Relaxed structures: Fm-3m TiN(100) on R-3m Al4C3(0001)

8 cells of TiN(100) on 7 of Al4C3(0001), with [01-1] along [10-10]; the film is strained by −2.6% and −3.6% in the plane and +1.2% along its normal. The learned potential PET-MAD placed the film on the substrate, for up to three pairs of terminations. DFT then relaxed up to 6 Å on each side of the interface, with the rest of the substrate held and the rest of the film rigid, and the same atoms of each slab alone.

The strained slab of Fm-3m TiN(100) alone (48 N and 48 Ti atoms), relaxed in r2SCAN+rVV10:
96
Lattice="0 5.7685 0 -11.6565 -2.8842 0 0 0 24" pbc="T T F"
N -11.219 -2.599 6.591
N -11.219 0.285 6.59
N -8.304 0.285 6.591
N -5.39 0.285 6.59
N -2.476 0.285 6.591
N -8.304 3.169 6.591
N -5.39 3.169 6.591
N -2.476 3.169 6.591
Ti -9.761 -1.157 6.793
Ti -6.847 -1.157 6.793
Ti -9.761 1.727 6.793
Ti -6.847 1.727 6.793
Ti -3.933 1.727 6.793
Ti -1.019 1.727 6.793
Ti -3.933 4.611 6.793
Ti -1.019 4.611 6.793
Ti -11.219 -2.599 8.831
N -9.761 -1.157 8.782
N -6.847 -1.157 8.782
Ti -11.219 0.285 8.831
Ti -8.305 0.285 8.831
Ti -5.39 0.285 8.831
Ti -2.476 0.285 8.831
N -9.761 1.727 8.782
N -6.847 1.727 8.782
N -3.933 1.727 8.782
N -1.019 1.727 8.782
Ti -8.305 3.169 8.831
Ti -5.39 3.169 8.831
Ti -2.476 3.169 8.831
N -3.933 4.611 8.782
N -1.019 4.611 8.782
Ti -9.762 -1.157 10.883
Ti -6.848 -1.157 10.883
Ti -9.762 1.727 10.883
Ti -6.848 1.727 10.883
Ti -3.933 1.727 10.883
Ti -1.019 1.727 10.883
Ti -3.933 4.611 10.883
Ti -1.019 4.611 10.883
N -11.219 -2.6 10.961
N -11.219 0.285 10.961
N -8.305 0.285 10.961
N -5.391 0.285 10.961
N -2.476 0.285 10.961
N -8.305 3.169 10.961
N -5.39 3.169 10.961
N -2.476 3.169 10.961
Ti -11.219 -2.599 13.087
N -9.761 -1.158 13.056
N -6.847 -1.158 13.056
Ti -11.219 0.285 13.087
Ti -8.305 0.285 13.087
Ti -5.391 0.285 13.087
Ti -2.476 0.285 13.087
N -9.761 1.726 13.056
N -6.847 1.726 13.056
N -3.933 1.726 13.056
N -1.018 1.726 13.056
Ti -8.305 3.17 13.087
Ti -5.391 3.17 13.087
Ti -2.476 3.17 13.087
N -3.933 4.61 13.056
N -1.018 4.61 13.056
N -11.22 -2.601 15.207
Ti -9.764 -1.159 15.185
Ti -6.85 -1.159 15.185
N -11.22 0.283 15.207
N -8.306 0.283 15.207
N -5.391 0.283 15.207
N -2.477 0.283 15.207
Ti -9.764 1.726 15.185
Ti -6.85 1.726 15.185
Ti -3.936 1.726 15.185
Ti -1.022 1.726 15.185
N -8.306 3.168 15.207
N -5.391 3.168 15.207
N -2.477 3.168 15.207
Ti -3.936 4.61 15.185
Ti -1.022 4.61 15.185
Ti -11.219 -2.601 17.219
Ti -11.219 0.283 17.219
Ti -8.305 0.283 17.219
Ti -5.391 0.283 17.219
Ti -2.477 0.283 17.219
Ti -8.305 3.168 17.219
Ti -5.391 3.168 17.219
Ti -2.477 3.168 17.219
N -9.762 -1.157 17.437
N -6.848 -1.157 17.437
N -9.762 1.727 17.437
N -6.848 1.727 17.437
N -3.934 1.727 17.437
N -1.02 1.727 17.437
N -3.934 4.611 17.437
N -1.02 4.611 17.437
